Relaxed structures from a DFT study of a Ga vacancy near the interface of Al2O3 on GaN(0001)

They can include metastable forms and reference structures, such as a clean host or a free molecule. Learned potentials proposed many of the starting structures, and made any amorphous part.

A periodic cell (Al52Ga74H4N75O79, charge +2, net moment 1 μB), relaxed in r2SCAN:
284
Lattice="11.4785 0 0 -0.4415 11.47 0 -0.3313 -0.3754 23.6772" pbc="T T T"
N 4.465 6.202 0.048
N 0.788 10.093 0.036
N 8.743 2.447 0.104
N 2.514 4.001 0.076
N 10.963 4.783 0.112
N 7.015 8.784 0.081
N 6.533 0.194 0.233
N 0.333 1.693 0.183
N 3.896 9.381 0.19
N 1.659 7.072 0.251
N 10.039 7.837 0.293
N 9.16 10.898 0.281
Ga 5.144 1.49 0.675
Ga 2.15 2.191 0.698
Ga 7.336 3.7 0.675
Ga 2.53 10.641 0.741
Ga 8.301 0.731 0.847
Ga 10.474 3.011 0.759
Ga 4.302 4.431 0.76
Ga 1.225 5.246 0.794
Ga 9.616 6.021 0.807
Ga 3.44 7.62 0.824
Ga 0.332 8.374 0.833
Ga 5.626 9.875 0.847
Ga 10.97 11.349 0.791
Ga 8.727 9.102 0.909
N 5.179 1.456 2.668
N 2.108 2.209 2.671
N 10.5 2.981 2.716
N 7.392 3.735 2.666
N 4.301 4.496 2.712
N 1.226 5.273 2.74
N 9.615 6.025 2.748
N 2.535 10.631 2.71
N 10.953 11.386 2.737
N 8.284 0.699 2.777
N 3.422 7.581 2.754
N 0.344 8.342 2.77
N 8.728 9.105 2.82
N 5.636 9.877 2.772
N 6.519 6.811 2.984
Ga 3.426 0.945 3.344
Ga 5.637 3.225 3.336
Ga 6.503 0.211 3.373
Ga 0.351 1.706 3.357
Ga 8.73 2.489 3.366
Ga 2.537 3.979 3.359
Ga 10.946 4.751 3.385
Ga 7.868 5.479 3.354
Ga 4.704 6.272 3.36
Ga 1.656 7.053 3.394
Ga 10.057 7.811 3.402
Ga 6.964 8.641 3.427
Ga 3.858 9.372 3.383
Ga 0.791 10.123 3.404
Ga 9.186 10.906 3.403
N 6.515 0.193 5.321
N 3.42 0.944 5.304
N 0.344 1.701 5.317
N 8.738 2.477 5.322
N 5.641 3.233 5.294
N 2.536 3.99 5.318
N 10.941 4.756 5.338
N 7.85 5.521 5.312
N 4.747 6.297 5.317
N 1.658 7.049 5.342
N 10.059 7.814 5.347
N 3.861 9.365 5.33
N 0.779 10.113 5.348
N 9.184 10.891 5.35
N 6.965 8.608 5.365
Ga 4.308 4.502 5.931
Ga 6.527 6.804 5.948
Ga 11.389 -0.073 5.998
Ga 8.286 0.691 5.965
Ga 5.18 1.457 5.951
Ga 2.099 2.208 5.977
Ga 10.506 2.97 5.981
Ga 7.404 3.74 5.954
Ga 1.221 5.266 5.991
Ga 9.613 6.03 5.972
Ga 3.421 7.579 5.959
Ga 0.341 8.33 5.994
Ga 8.75 9.105 5.986
Ga 5.624 9.887 5.971
Ga 2.537 10.64 5.98
N 8.294 0.672 7.915
N 5.174 1.454 7.895
N 2.096 2.203 7.936
N 10.521 2.954 7.94
N 7.416 3.742 7.899
N 4.313 4.514 7.87
N 9.608 6.023 7.918
N 6.542 6.817 7.889
N 3.424 7.577 7.902
N 0.347 8.315 7.944
N 8.768 9.095 7.929
N 5.63 9.886 7.911
N 2.531 10.633 7.926
N -0.072 -0.092 7.952
N 1.217 5.262 7.959
Ga 8.741 2.454 8.548
Ga 5.638 3.236 8.508
Ga 4.771 6.302 8.493
Ga 6.98 8.617 8.521
Ga 3.863 9.364 8.549
Ga 6.514 0.207 8.562
Ga 3.425 0.933 8.592
Ga 0.352 1.671 8.641
Ga 2.573 3.979 8.551
Ga 10.907 4.748 8.587
Ga 7.845 5.529 8.563
Ga 1.677 7.056 8.585
Ga 10.069 7.788 8.597
Ga 0.791 10.084 8.624
Ga 9.197 10.883 8.588
N 5.635 3.257 10.427
N 4.783 6.323 10.409
N 6.99 8.669 10.446
N 6.491 0.252 10.501
N 3.401 0.928 10.54
N 8.743 2.452 10.479
N 2.603 3.977 10.505
N 7.816 5.536 10.518
N 10.072 7.754 10.542
N 3.853 9.377 10.481
N 9.223 10.888 10.528
N 0.35 1.638 10.629
N 10.876 4.746 10.553
N 1.698 7.032 10.559
N 0.804 10.019 10.58
Ga 1.224 5.22 11.012
Ga 7.393 3.725 11.057
Ga 4.377 4.561 11.077
Ga 6.51 6.872 11.08
Ga 3.487 7.59 11.098
Ga 8.771 9.115 11.105
Ga 5.632 9.927 11.069
Ga 8.279 0.676 11.187
Ga 5.147 1.527 11.175
Ga 2.125 2.218 11.22
Ga 10.476 2.932 11.153
Ga 2.537 10.617 11.219
Ga 9.534 6.023 11.287
Ga 0.338 8.241 11.27
Ga -0.51 11.278 11.314
H 8.322 0.596 12.718
O 1.108 5.035 12.836
O 6.59 7.392 12.834
O 4.796 1.94 12.939
O 7.321 3.366 12.871
O 4.784 4.784 12.906
O 3.885 7.505 12.888
O 9.08 8.964 12.923
O 5.337 10 12.877
O 1.834 2.462 13.051
O 10.395 3.007 13.077
O 9.035 6.132 13.13
O -0.244 10.711 13.094
O 2.559 10.841 13.09
O 0.23 7.858 13.163
Al 5.606 3.312 13.744
Al 8.146 7.676 13.672
Al 0.505 3.602 13.799
Al 5.299 8.385 13.812
Al 8.729 2.902 13.887
Al 4.032 6.062 13.921
Al 0.844 6.384 13.943
Al 4.168 10.899 13.939
Al 10.573 9.204 14.082
Al 1.136 11.148 14.312
Al 2.834 2.41 14.54
O 8.653 1.329 14.745
O -0.287 5.231 14.818
O 2.433 6.199 14.761
Al 9.345 5.735 14.912
O 6.967 8.625 14.854
O 5.534 0.476 15.008
O 4.114 3.615 14.981
O 4.249 9.423 14.968
O 5.088 6.858 15.058
O 9.653 7.625 15.097
O 3.041 0.748 15.215
O 0.414 0.793 15.169
O 6.65 2.981 15.223
O 8.983 4.016 15.183
O 0.713 9.633 15.233
O 9.442 10.243 15.219
Al 10.142 0.5 15.369
O 1.353 3.156 15.369
Al 7.024 1.176 15.591
O 7.536 5.945 15.641
Al 7.957 9.645 15.947
Al 6.505 7.318 16.123
Al 7.466 4.224 16.279
Al 4.5 0.842 16.495
Al 2.424 6.498 16.508
Al 0.617 1.971 16.636
Al -0.154 5.055 16.623
O 7.252 11.1 16.561
Al 4.343 3.972 16.71
Al 4.069 9.163 16.656
O 10.322 1.427 16.849
O 2.587 8.222 16.849
O 0.75 6.486 16.896
Al 0.981 9.11 16.891
O 9.736 5.824 16.955
Al 9.623 7.611 17.015
O 7.971 8.271 17.083
O 6.142 1.447 17.206
O 3.811 2.377 17.259
O 5.323 8.053 17.345
O 5.918 4.542 17.35
O 3.243 5.229 17.422
O 10.775 8.897 17.435
O -0.027 3.547 17.508
O 3.973 10.756 17.46
O 8.498 3.819 17.768
Al 9.554 2.455 18.027
Al 7.139 0.375 18.081
O 1.52 1.392 18.115
O 1.56 9.856 18.481
Al 9.067 5.358 18.679
O 8.484 1.191 18.77
Al 3.268 2.311 18.934
O 9.693 7.219 19.005
Al 5.064 7.677 19.05
Al 10.271 9.303 19.112
Al 1.528 -0.023 19.21
Al 5.885 4.629 19.163
O 5.902 10.793 19.25
O 2.12 3.671 19.328
O -0.631 11.018 19.309
Al 0.301 3.463 19.381
Al 2.907 5.314 19.351
O 3.748 8.81 19.445
O 8.682 10.118 19.357
Al 4.087 10.656 19.357
O 10.562 2.188 19.501
O 10.702 4.955 19.459
O 4.645 6.014 19.47
O 1.665 6.646 19.452
O 3.392 0.609 19.607
Al 9.859 0.497 19.674
O 4.8 3.277 19.659
O 7.524 5.204 19.684
Al 1.939 8.445 19.653
Al -0.199 6.666 19.815
Al 7.109 9.684 19.85
O 6.495 8.085 19.927
O 0.11 8.506 20.087
O 1.579 -0.283 21.142
O 0.536 3.605 21.309
O 3.018 5.122 21.267
O 3.981 10.627 21.333
O 9.321 0.619 21.412
O 6.723 2.084 21.352
Al 5.23 2.94 21.529
O 8.981 3.824 21.534
O 2.039 8.642 21.48
O 3.411 2.288 21.564
O 5.813 4.766 21.559
Al 7.616 5.101 21.571
O 10.776 6.314 21.561
O 7.239 9.744 21.627
Al 3.165 0.46 21.666
O 8.002 6.894 21.745
O 4.844 7.642 21.778
Al 6.628 8.044 21.839
O 10.019 9.25 21.751
Al 0.471 9.586 21.756
Al 8.347 2.117 21.881
Al 2.23 3.634 21.856
Al 10.611 4.51 21.893
Al 4.471 5.896 21.866
Al 3.666 9.007 22.003
Al 9.616 7.517 22.137
Al 8.761 10.469 22.133
H -0.017 1.297 22.838
H 6.23 -0.22 22.888
H 1.335 6.727 22.907
N 7.736 4.93 23.578
N 3.086 0.517 23.653
N 5.255 2.865 23.659

A periodic cell (Al52Ga74H4N75O79, charge +1, net moment 2 μB), relaxed in r2SCAN:
284
Lattice="11.4785 0 0 -0.4415 11.47 0 -0.3313 -0.3754 23.6772" pbc="T T T"
N 0.789 10.093 0.034
N 8.748 2.443 0.102
N 2.517 4 0.077
N 10.968 4.78 0.112
N 4.461 6.203 0.051
N 7.014 8.785 0.085
N 6.534 0.196 0.232
N 0.335 1.692 0.183
N 3.897 9.381 0.191
N 1.658 7.072 0.25
N 10.04 7.836 0.29
N 9.162 10.896 0.28
Ga 5.145 1.49 0.682
Ga 2.151 2.19 0.705
Ga 7.34 3.698 0.679
Ga 2.531 10.642 0.746
Ga 10.477 3.009 0.765
Ga 4.303 4.431 0.766
Ga 1.228 5.245 0.8
Ga 9.62 6.018 0.81
Ga 3.437 7.621 0.83
Ga 0.332 8.374 0.837
Ga 10.971 11.349 0.796
Ga 8.303 0.729 0.852
Ga 8.728 9.101 0.914
Ga 5.627 9.879 0.853
N 5.179 1.457 2.667
N 2.108 2.21 2.672
N 10.5 2.981 2.716
N 7.392 3.736 2.663
N 4.301 4.497 2.713
N 1.226 5.274 2.74
N 9.615 6.026 2.746
N 2.535 10.633 2.71
N 10.953 11.386 2.737
N 8.285 0.7 2.777
N 3.422 7.583 2.754
N 0.344 8.343 2.769
N 8.728 9.107 2.821
N 5.636 9.879 2.773
N 6.518 6.815 2.968
Ga 5.637 3.227 3.343
Ga 6.504 0.213 3.381
Ga 3.426 0.946 3.352
Ga 0.352 1.707 3.364
Ga 8.73 2.49 3.372
Ga 2.537 3.98 3.367
Ga 10.946 4.752 3.391
Ga 7.866 5.482 3.354
Ga 4.705 6.275 3.365
Ga 1.656 7.054 3.401
Ga 10.057 7.812 3.408
Ga 6.963 8.642 3.432
Ga 3.858 9.374 3.39
Ga 0.791 10.125 3.41
Ga 9.186 10.907 3.411
N 6.515 0.194 5.322
N 3.421 0.945 5.305
N 0.344 1.701 5.317
N 8.737 2.479 5.323
N 5.641 3.234 5.294
N 2.536 3.991 5.319
N 10.94 4.757 5.338
N 7.848 5.523 5.308
N 4.748 6.298 5.316
N 1.659 7.05 5.342
N 10.059 7.815 5.347
N 3.862 9.367 5.331
N 0.78 10.114 5.349
N 6.965 8.609 5.365
N 9.184 10.892 5.351
Ga 4.31 4.502 5.935
Ga 11.39 -0.073 6.003
Ga 8.287 0.691 5.972
Ga 5.181 1.457 5.958
Ga 2.1 2.208 5.981
Ga 10.507 2.97 5.985
Ga 7.403 3.741 5.959
Ga 1.222 5.267 5.995
Ga 9.613 6.031 5.975
Ga 6.527 6.805 5.953
Ga 3.422 7.58 5.964
Ga 0.343 8.33 5.998
Ga 8.751 9.105 5.991
Ga 5.625 9.887 5.977
Ga 2.538 10.64 5.986
N 8.291 0.676 7.918
N 5.173 1.458 7.899
N 2.095 2.206 7.936
N 10.517 2.957 7.94
N 7.412 3.746 7.901
N 4.312 4.518 7.872
N 9.605 6.026 7.918
N 6.539 6.82 7.891
N 3.424 7.581 7.904
N 0.346 8.319 7.944
N 8.765 9.098 7.931
N 5.629 9.89 7.915
N 2.53 10.636 7.928
N -0.076 -0.089 7.952
N 1.215 5.266 7.96
Ga 8.736 2.459 8.547
Ga 5.633 3.24 8.511
Ga 2.569 3.983 8.547
Ga 4.767 6.307 8.493
Ga 6.976 8.623 8.521
Ga 3.86 9.371 8.549
Ga 6.51 0.212 8.565
Ga 3.421 0.938 8.591
Ga 0.348 1.675 8.635
Ga 10.903 4.753 8.584
Ga 7.84 5.534 8.562
Ga 1.674 7.061 8.583
Ga 10.065 7.793 8.593
Ga 0.788 10.09 8.621
Ga 9.193 10.889 8.587
N 5.631 3.259 10.433
N 4.78 6.327 10.41
N 6.989 8.67 10.449
N 6.487 0.256 10.508
N 3.398 0.931 10.542
N 8.739 2.458 10.481
N 2.6 3.98 10.504
N 7.813 5.538 10.519
N 10.069 7.758 10.542
N 3.852 9.38 10.485
N 9.216 10.893 10.53
N 0.346 1.641 10.627
N 10.876 4.749 10.554
N 1.696 7.035 10.561
N 0.801 10.025 10.58
Ga 1.225 5.221 11.004
Ga 10.475 2.933 11.142
Ga 7.392 3.725 11.053
Ga 4.377 4.563 11.068
Ga 6.51 6.872 11.071
Ga 3.488 7.592 11.09
Ga 8.773 9.115 11.094
Ga 5.634 9.927 11.062
Ga 8.279 0.676 11.182
Ga 5.145 1.527 11.174
Ga 2.123 2.219 11.207
Ga 2.537 10.618 11.21
Ga 9.535 6.024 11.273
Ga 0.339 8.244 11.256
Ga -0.511 11.277 11.302
H 8.315 0.626 12.716
O 1.108 5.033 12.834
O 6.584 7.386 12.834
O 4.789 1.943 12.948
O 7.319 3.373 12.876
O 4.778 4.785 12.908
O 3.879 7.507 12.89
O 9.075 8.968 12.922
O 5.342 9.996 12.876
O 1.834 2.459 13.046
O 10.397 3.006 13.077
O 9.033 6.135 13.128
O -0.247 10.713 13.094
O 2.561 10.844 13.093
O 0.227 7.862 13.163
Al 5.606 3.317 13.738
Al 8.142 7.676 13.658
Al 0.51 3.595 13.787
Al 5.296 8.38 13.802
Al 8.733 2.9 13.878
Al 4.026 6.063 13.916
Al 0.841 6.384 13.932
Al 4.174 10.893 13.93
Al 10.572 9.207 14.066
Al 1.135 11.15 14.302
Al 2.843 2.411 14.525
O 8.653 1.334 14.755
O -0.29 5.239 14.818
O 2.426 6.201 14.762
Al 9.343 5.735 14.9
O 6.966 8.62 14.854
O 5.532 0.468 15.01
O 4.111 3.619 14.985
O 4.248 9.419 14.966
O 5.082 6.854 15.061
O 9.652 7.622 15.099
O 0.413 0.795 15.162
O 3.037 0.758 15.225
O 6.641 2.981 15.228
O 8.981 4.015 15.179
O 0.719 9.64 15.236
O 9.444 10.241 15.22
Al 10.143 0.498 15.364
O 1.354 3.158 15.365
Al 7.02 1.176 15.588
O 7.535 5.941 15.647
Al 7.958 9.64 15.942
Al 6.503 7.314 16.117
Al 7.468 4.22 16.277
Al 4.496 0.841 16.491
Al 2.421 6.493 16.508
Al 0.622 1.966 16.627
Al -0.158 5.046 16.617
O 7.25 11.093 16.559
Al 4.347 3.971 16.71
Al 4.067 9.159 16.652
O 10.328 1.411 16.852
O 0.755 6.462 16.92
O 2.583 8.218 16.852
Al 0.984 9.119 16.89
O 9.735 5.822 16.961
Al 9.624 7.609 17.006
O 7.973 8.271 17.085
O 6.141 1.441 17.207
O 3.817 2.378 17.266
O 5.324 8.051 17.344
O 5.921 4.537 17.355
O 3.251 5.23 17.424
O 10.781 8.889 17.437
O -0.037 3.536 17.504
O 3.972 10.752 17.459
O 8.502 3.812 17.768
Al 9.564 2.452 18.021
Al 7.142 0.37 18.076
O 1.519 1.389 18.113
O 1.564 9.858 18.484
Al 9.071 5.355 18.677
O 8.487 1.188 18.765
Al 3.278 2.312 18.941
O 9.696 7.22 19.012
Al 5.066 7.675 19.049
Al 10.269 9.292 19.113
Al 1.528 -0.023 19.21
Al 5.889 4.627 19.165
O 5.903 10.79 19.249
O 2.123 3.671 19.322
O -0.63 11.01 19.31
Al 0.304 3.458 19.377
Al 2.912 5.312 19.35
O 3.751 8.808 19.443
O 8.681 10.114 19.354
Al 4.087 10.654 19.354
O 10.566 2.182 19.501
O 10.707 4.953 19.455
O 4.649 6.013 19.471
O 1.673 6.644 19.461
O 3.395 0.608 19.606
Al 9.86 0.492 19.671
O 4.804 3.278 19.667
O 7.529 5.2 19.686
Al 1.942 8.444 19.653
Al -0.195 6.663 19.813
Al 7.11 9.681 19.85
O 6.496 8.082 19.928
O 0.115 8.503 20.087
O 1.58 -0.283 21.141
O 0.541 3.604 21.306
O 3.023 5.117 21.267
O 3.982 10.626 21.331
O 9.321 0.614 21.408
O 6.728 2.087 21.352
Al 5.235 2.941 21.541
O 8.99 3.818 21.527
O 2.042 8.644 21.48
O 3.412 2.287 21.562
O 5.818 4.769 21.565
Al 7.623 5.095 21.575
O 10.776 6.31 21.559
O 7.241 9.74 21.627
Al 3.166 0.459 21.67
O 8.002 6.891 21.747
O 10.019 9.246 21.746
O 4.844 7.641 21.778
Al 6.629 8.041 21.843
Al 0.473 9.586 21.758
Al 8.352 2.115 21.883
Al 2.233 3.632 21.862
Al 10.616 4.506 21.897
Al 4.473 5.896 21.872
Al 3.668 9.008 22.008
Al 9.617 7.513 22.137
Al 8.763 10.466 22.135
H -0.014 1.295 22.838
H 6.231 -0.218 22.888
H 1.332 6.726 22.907
N 7.75 4.918 23.572
N 3.088 0.516 23.652
N 5.257 2.866 23.656

A periodic cell (Al52Ga74H4N75O79, net moment 3 μB), relaxed in r2SCAN:
284
Lattice="11.4785 0 0 -0.4415 11.47 0 -0.3313 -0.3754 23.6772" pbc="T T T"
N 0.785 10.095 0.036
N 8.743 2.445 0.108
N 2.524 4 0.085
N 10.969 4.782 0.124
N 6.998 8.76 0.087
N 6.526 0.192 0.239
N 0.332 1.691 0.191
N 4.637 6.248 0.183
N 3.89 9.375 0.196
N 1.668 7.077 0.266
N 10.039 7.838 0.292
N 9.156 10.892 0.285
Ga 5.142 1.499 0.678
Ga 2.153 2.2 0.703
Ga 7.329 3.712 0.675
Ga 2.533 10.634 0.746
Ga 10.473 3.01 0.769
Ga 4.32 4.491 0.772
Ga 1.24 5.25 0.802
Ga 9.608 6.021 0.81
Ga 3.49 7.578 0.835
Ga 0.339 8.367 0.837
Ga 5.625 9.859 0.85
Ga 10.965 11.346 0.798
Ga 8.295 0.727 0.851
Ga 8.706 9.088 0.91
N 5.173 1.456 2.668
N 2.1 2.208 2.676
N 10.494 2.98 2.721
N 7.385 3.735 2.663
N 4.291 4.489 2.732
N 1.22 5.272 2.747
N 9.607 6.024 2.748
N 2.528 10.633 2.713
N 10.946 11.384 2.741
N 8.279 0.699 2.779
N 3.411 7.583 2.772
N 0.337 8.342 2.773
N 8.719 9.104 2.82
N 5.629 9.878 2.775
N 6.508 6.812 2.937
Ga 3.421 0.946 3.347
Ga 5.628 3.228 3.341
Ga 7.841 5.496 3.338
Ga 4.718 6.278 3.348
Ga 6.496 0.207 3.375
Ga 0.346 1.705 3.362
Ga 8.72 2.492 3.368
Ga 2.535 3.98 3.367
Ga 10.938 4.754 3.387
Ga 1.655 7.054 3.399
Ga 10.048 7.811 3.402
Ga 6.948 8.617 3.415
Ga 3.851 9.368 3.386
Ga 0.785 10.121 3.407
Ga 9.175 10.901 3.406
N 6.509 0.193 5.322
N 3.414 0.943 5.307
N 0.337 1.699 5.32
N 8.731 2.477 5.324
N 5.636 3.231 5.299
N 2.527 3.987 5.326
N 10.933 4.755 5.34
N 7.842 5.519 5.306
N 4.738 6.295 5.319
N 1.649 7.048 5.347
N 10.051 7.813 5.347
N 3.855 9.366 5.334
N 6.958 8.607 5.361
N 0.773 10.112 5.35
N 9.177 10.89 5.351
Ga 4.303 4.504 5.929
Ga 6.518 6.802 5.939
Ga 11.383 -0.077 5.998
Ga 8.28 0.689 5.967
Ga 5.176 1.456 5.954
Ga 2.093 2.206 5.979
Ga 10.499 2.969 5.98
Ga 7.398 3.743 5.954
Ga 1.214 5.266 5.992
Ga 9.601 6.028 5.968
Ga 3.418 7.574 5.957
Ga 0.335 8.327 5.994
Ga 8.739 9.101 5.983
Ga 5.621 9.883 5.969
Ga 2.533 10.637 5.981
N 8.285 0.674 7.918
N 5.167 1.455 7.899
N 2.088 2.203 7.938
N 10.511 2.955 7.941
N 7.407 3.744 7.904
N 4.306 4.514 7.873
N 9.599 6.024 7.917
N 6.533 6.818 7.889
N 3.417 7.578 7.905
N 0.338 8.317 7.945
N 8.758 9.096 7.93
N 5.623 9.888 7.913
N 2.524 10.633 7.928
N -0.083 -0.092 7.952
N 1.208 5.263 7.962
Ga 8.73 2.456 8.544
Ga 5.627 3.238 8.508
Ga 2.564 3.982 8.543
Ga 4.762 6.305 8.487
Ga 6.969 8.62 8.516
Ga 3.855 9.368 8.543
Ga 6.504 0.209 8.561
Ga 3.415 0.935 8.586
Ga 0.34 1.672 8.631
Ga 10.896 4.751 8.581
Ga 7.833 5.533 8.557
Ga 1.669 7.059 8.579
Ga 10.058 7.791 8.588
Ga 0.781 10.087 8.616
Ga 9.186 10.885 8.584
N 5.625 3.256 10.434
N 4.776 6.324 10.41
N 6.982 8.67 10.448
N 6.481 0.255 10.506
N 3.394 0.928 10.539
N 8.735 2.456 10.481
N 2.596 3.978 10.503
N 7.808 5.537 10.52
N 10.064 7.756 10.541
N 3.848 9.379 10.481
N 9.21 10.89 10.529
N 0.339 1.637 10.626
N 10.87 4.746 10.555
N 1.692 7.032 10.561
N 0.795 10.022 10.579
Ga 7.387 3.723 11.05
Ga 1.22 5.218 11.002
Ga 10.471 2.931 11.144
Ga 4.371 4.561 11.069
Ga 6.505 6.873 11.07
Ga 3.484 7.591 11.086
Ga 8.767 9.112 11.093
Ga 5.627 9.928 11.063
Ga 8.273 0.673 11.181
Ga 5.139 1.524 11.172
Ga 2.117 2.215 11.198
Ga 2.532 10.614 11.206
Ga 9.53 6.023 11.274
Ga 0.334 8.239 11.253
Ga -0.516 11.272 11.301
H 8.306 0.62 12.714
O 1.106 5.028 12.833
O 6.58 7.391 12.834
O 7.316 3.369 12.872
O 4.772 4.781 12.912
O 3.88 7.515 12.887
O 9.072 8.964 12.921
O 5.331 10.008 12.878
O 4.781 1.935 12.951
O 1.837 2.451 13.036
O 10.398 3.003 13.08
O 9.033 6.133 13.132
O -0.252 10.705 13.094
O 2.553 10.835 13.087
O 0.225 7.853 13.16
Al 5.606 3.31 13.744
Al 8.138 7.674 13.661
Al 0.517 3.587 13.789
Al 5.292 8.395 13.805
Al 8.728 2.902 13.883
Al 4.032 6.073 13.913
Al 0.844 6.379 13.933
Al 4.16 10.912 13.942
Al 10.569 9.197 14.07
Al 1.134 11.131 14.301
Al 2.86 2.392 14.507
O 8.663 1.331 14.751
O -0.28 5.234 14.826
O 2.432 6.2 14.756
Al 9.348 5.738 14.909
O 6.967 8.627 14.852
O 5.549 0.471 15.015
O 4.128 3.592 14.989
O 4.247 9.431 14.97
O 5.083 6.864 15.059
O 9.655 7.627 15.098
O 3.064 0.737 15.206
O 0.429 0.781 15.17
O 6.661 2.975 15.22
O 8.98 4.021 15.176
O 0.717 9.62 15.231
O 9.447 10.245 15.217
Al 10.155 0.501 15.365
O 1.374 3.14 15.351
Al 7.035 1.175 15.594
O 7.533 5.946 15.648
Al 7.963 9.644 15.943
Al 6.504 7.322 16.121
Al 7.467 4.221 16.28
Al 4.511 0.844 16.501
Al 2.43 6.496 16.504
Al 0.638 1.974 16.629
Al -0.146 5.071 16.63
O 7.263 11.097 16.565
Al 4.342 3.963 16.716
Al 4.075 9.168 16.659
O 10.337 1.44 16.838
O 2.598 8.219 16.845
O 0.751 6.512 16.895
Al 0.983 9.093 16.889
O 9.738 5.828 16.951
Al 9.626 7.614 17.016
O 7.975 8.273 17.08
O 6.158 1.446 17.211
O 3.82 2.367 17.278
O 5.336 8.068 17.342
O 5.926 4.519 17.352
O 3.228 5.211 17.402
O 10.772 8.904 17.434
O 0.005 3.556 17.499
O 3.983 10.759 17.464
O 8.516 3.817 17.762
Al 9.572 2.457 18.025
Al 7.154 0.372 18.085
O 1.517 1.386 18.11
O 1.56 9.851 18.475
Al 9.076 5.359 18.677
O 8.502 1.192 18.764
Al 3.31 2.322 18.969
O 9.699 7.221 19
Al 5.07 7.677 19.051
Al 10.273 9.302 19.116
Al 1.536 -0.023 19.204
Al 5.89 4.641 19.175
O 2.146 3.678 19.339
O 8.683 10.12 19.349
O 5.912 10.796 19.256
O -0.626 11.017 19.312
Al 0.325 3.473 19.379
O 10.722 4.964 19.43
Al 2.943 5.321 19.385
O 4.66 6.01 19.384
O 3.751 8.813 19.426
Al 4.095 10.654 19.365
O 10.582 2.195 19.497
O 1.681 6.641 19.464
O 3.399 0.605 19.603
Al 9.871 0.502 19.681
O 4.819 3.273 19.665
O 7.542 5.203 19.68
Al 1.948 8.445 19.655
Al -0.191 6.665 19.816
O 6.501 8.085 19.925
Al 7.116 9.68 19.857
O 0.115 8.501 20.081
O 1.582 -0.281 21.138
O 6.734 2.095 21.348
O 0.556 3.635 21.305
O 3.084 5.129 21.296
O 3.979 10.619 21.331
O 9.325 0.619 21.412
O 9 3.822 21.525
O 5.821 4.78 21.536
O 2.04 8.651 21.475
O 3.413 2.288 21.551
Al 5.242 2.954 21.552
Al 7.624 5.104 21.579
O 10.77 6.31 21.554
O 7.244 9.74 21.628
Al 3.167 0.46 21.678
O 8.006 6.9 21.736
O 4.83 7.636 21.749
O 10.021 9.252 21.741
Al 0.475 9.591 21.764
Al 8.353 2.123 21.893
Al 2.253 3.653 21.876
Al 10.621 4.51 21.918
Al 6.618 8.037 21.857
Al 3.666 8.998 22.019
Al 4.503 5.892 22.052
Al 9.615 7.517 22.141
Al 8.761 10.467 22.142
H -0.018 1.294 22.847
H 6.225 -0.224 22.895
H 1.355 6.729 22.922
N 7.743 4.925 23.569
N 3.084 0.516 23.654
N 5.249 2.872 23.653
